Relaxed structures from a DFT study of the gas-phase protolysis MoCl5 + HN(CH3)2 → Mo(N(CH3)2)Cl4 + HCl

They can include metastable forms and fragments. Learned potentials proposed many of the starting structures.

A free molecule (2 C, 4 Cl, 6 H, 1 Mo and 1 N atoms, doublet), relaxed in ωB97X-D3(BJ):
14
pbc="F F F"
Mo -1.114 0.701 0.927
C -0.173 -1.043 -1.192
H 0.406 -0.786 -2.093
H 0.09 -2.062 -0.862
H -1.243 -1.005 -1.422
N 0.158 -0.093 -0.131
C 1.589 0.164 0.021
H 2.125 -0.799 0.021
H 1.787 0.69 0.96
H 1.939 0.781 -0.822
Cl -0.141 2.788 0.99
Cl -0.35 0.3 3.04
Cl -2.615 1.528 -0.584
Cl -2.458 -1.164 1.149

The reactants' complex (2 C, 5 Cl, 7 H, 1 Mo and 1 N atoms, doublet), relaxed in ωB97X-D3(BJ):
16
pbc="F F F"
Mo 1.486 0.09 0.983
Cl 2.025 1.341 -0.818
Cl 3.327 0.199 2.234
Cl 0.296 -1.21 2.448
Cl 0.603 1.986 1.938
Cl 2.236 -1.795 -0.122
C -0.393 -0.345 -1.687
H -0.329 0.683 -2.063
H 0.491 -0.904 -2.013
H -1.302 -0.819 -2.09
N -0.454 -0.322 -0.209
H -0.582 -1.285 0.094
C -1.634 0.447 0.242
H -2.546 0.064 -0.243
H -1.493 1.502 -0.025
H -1.732 0.369 1.33
